Relaxed surfaces of Tl2Cu2GeS4 (P2/c)

Miller indices refer to the conventional cell with roughly a = 7.0 Å, b = 5.3 Å, c = 10.8 Å, beta = 112.6°. A slab's termination, or an adsorbate's site, needn't be the most stable one. Unless it was free, the lattice is the bulk crystal's, which may come from another functional.

A (100) slab (8 Cu, 4 Ge, 16 S and 8 Tl atoms), relaxed in r2SCAN+rVV10 with the first 12 atoms held:
36
Lattice="5.3034 0 0 0 10.8713 0 0 0 27.3263" pbc="T T F"
S 5.208 1.403 11.763
S 2.854 4.016 11.784
S 0.096 6.839 11.763
S 2.449 9.452 11.784
Tl 2.652 1.342 13.663
Tl 0.111 4.06 13.663
Tl 2.652 6.778 13.663
Tl 5.192 9.496 13.663
S 2.854 4.104 15.542
S 2.449 9.54 15.542
S 0.096 1.282 15.564
S 5.208 6.717 15.564
Tl 0.336 1.463 7.543
Tl 4.967 6.898 7.543
S 2.899 1.305 9.071
S 5.21 4.015 9.07
S 2.404 6.741 9.071
S 0.094 9.451 9.07
Cu 1.381 0.317 10.45
Ge 3.999 2.722 10.398
Cu 3.922 5.753 10.45
Ge 1.305 8.157 10.398
Cu 1.305 5.085 10.505
Cu 3.999 10.521 10.505
Cu 1.296 3.015 16.741
Cu 4.007 8.451 16.741
Cu 3.872 2.33 16.907
Ge 4.05 5.409 16.934
Cu 1.432 7.765 16.907
Ge 1.254 10.845 16.934
S 5.136 3.955 18.227
S 0.168 9.39 18.227
S 2.487 1.215 18.287
S 2.816 6.651 18.287
Tl 2.379 4.085 19.769
Tl 2.924 9.521 19.769

A (120) slab (20 Cu, 10 Ge, 40 S and 20 Tl atoms), relaxed in r2SCAN+rVV10 with the first 26 atoms held:
90
Lattice="10.8713 0 0 5.3688 13.9719 0 0 0 27.4997" pbc="T T F"
S 6.7 8.16 11.823
S 6.839 1.195 11.929
S 1.403 1.268 12.107
S 12.136 8.314 12.197
S 4.104 5.658 12.849
S 14.837 12.704 12.94
S 9.402 12.777 13.117
S 9.54 5.812 13.224
Tl 6.744 10.94 13.647
Ge 2.718 0.484 13.704
Cu 10.564 0.566 13.743
Tl 6.778 3.996 13.75
Tl 12.214 3.996 13.75
Cu 7.812 7.539 13.711
Cu 5.743 0.454 13.789
Cu 2.992 7.427 13.757
Ge 10.838 7.508 13.796
Tl 12.18 11.024 13.853
S 4.016 2.181 14.276
S 9.523 9.188 14.383
S 4.087 9.26 14.56
S 9.452 2.334 14.65
S 6.789 13.651 15.303
S 12.153 6.725 15.393
S 6.717 6.797 15.57
S 12.224 13.804 15.677
S 6.621 13.149 7.117
S 12.227 6.169 7.167
S 9.492 3.735 8.119
S 9.483 10.835 8.081
Tl 1.357 1.921 8.351
Tl 7.03 8.887 8.511
Ge 8.072 12.462 8.604
Ge 10.829 5.409 8.65
Tl 11.989 8.773 8.74
Tl 6.804 1.97 8.763
Cu 2.634 6.106 9.033
Cu 5.374 13.145 8.99
S 4.1 0.147 9.271
Cu 8.214 5.045 9.449
S 9.436 7.073 9.355
Cu 10.762 12.169 9.41
S 4.326 7.345 9.46
S 9.252 0.422 9.619
S 6.709 11.648 10.258
S 12.171 4.709 10.362
S 6.491 4.613 10.646
S 12.413 11.65 10.688
Tl 3.87 2.934 11.084
Ge 5.383 6.467 11.196
Tl 9.437 10.074 11.23
Tl 9.586 3.032 11.308
Tl 4.093 9.901 11.27
Ge 13.518 13.472 11.312
Cu 10.339 13.817 11.315
Cu 8.596 6.746 11.388
Cu 5.801 13.261 11.521
Cu 13.084 6.356 11.553
Cu 11.343 1.636 15.947
Cu 13.123 8.703 15.978
Cu 4.96 1.247 16.111
Tl 3.97 4.96 16.192
Cu 8.586 8.147 16.185
Ge 5.407 8.493 16.188
Tl 14.832 12.063 16.23
Ge 8.173 1.526 16.304
Tl 9.488 11.89 16.27
Tl 9.686 5.058 16.415
S 6.511 10.314 16.812
S 7.064 3.379 16.853
S 1.385 3.283 17.138
S 12.215 10.316 17.242
S 4.304 7.571 17.88
S 9.229 0.648 18.04
S 4.119 0.92 18.145
Cu 5.342 2.948 18.051
Cu 8.162 9.796 18.09
S 9.456 7.845 18.229
Cu 10.922 1.887 18.466
Cu 13.55 8.819 18.51
Tl 6.752 6.022 18.737
Ge 2.726 2.583 18.849
Tl 6.935 13.191 18.759
Ge 10.853 9.502 18.896
Tl 11.895 13.078 18.989
Tl 12.199 6.072 19.148
S 4.064 4.257 19.381
S 9.441 11.13 19.419
S 1.328 1.823 20.333
S 12.303 8.816 20.383

A (100) slab (12 Cu, 6 Ge, 24 S and 12 Tl atoms), relaxed in r2SCAN+rVV10 with the first 22 atoms held:
54
Lattice="5.3034 0 0 0 10.8713 0 0 0 33.7894" pbc="T T F"
Tl 2.652 1.342 13.663
Tl 0.111 4.06 13.663
Tl 2.652 6.778 13.663
Tl 5.192 9.496 13.663
S 2.854 4.104 15.542
S 2.449 9.54 15.542
S 0.096 1.282 15.564
S 5.208 6.717 15.564
Cu 1.343 2.992 16.834
Cu 3.96 8.428 16.834
Ge 4.028 5.402 16.895
Ge 1.276 10.838 16.895
Cu 3.96 2.377 16.955
Cu 1.343 7.812 16.955
S 2.449 1.265 18.247
S 5.208 4.087 18.226
S 2.854 6.7 18.247
S 0.096 9.523 18.226
Tl 5.192 1.309 20.126
Tl 2.652 4.027 20.126
Tl 0.111 6.744 20.126
Tl 2.652 9.462 20.126
Tl 0.33 1.47 7.488
Tl 4.974 6.906 7.488
S 2.893 1.315 9.013
S 5.188 4.021 9.01
S 2.411 6.751 9.013
S 0.115 9.456 9.01
Ge 3.974 2.738 10.346
Ge 1.329 8.174 10.346
Cu 1.391 0.317 10.397
Cu 1.293 5.091 10.432
Cu 3.913 5.753 10.397
Cu 4.01 10.526 10.432
S 5.195 1.403 11.68
S 2.816 4.029 11.737
S 0.109 6.838 11.68
S 2.487 9.464 11.737
S 2.45 1.337 22.08
S 0.078 3.964 22.085
S 2.853 6.773 22.08
S 5.226 9.4 22.085
Cu 4.016 0.252 23.264
Cu 1.287 5.688 23.264
Cu 3.864 5.006 23.438
Cu 1.44 10.441 23.438
Ge 1.245 2.654 23.452
Ge 4.059 8.09 23.452
S 0.169 1.198 24.751
S 2.475 3.892 24.812
S 5.135 6.633 24.751
S 2.828 9.327 24.812
Tl 2.925 1.329 26.292
Tl 2.379 6.764 26.292
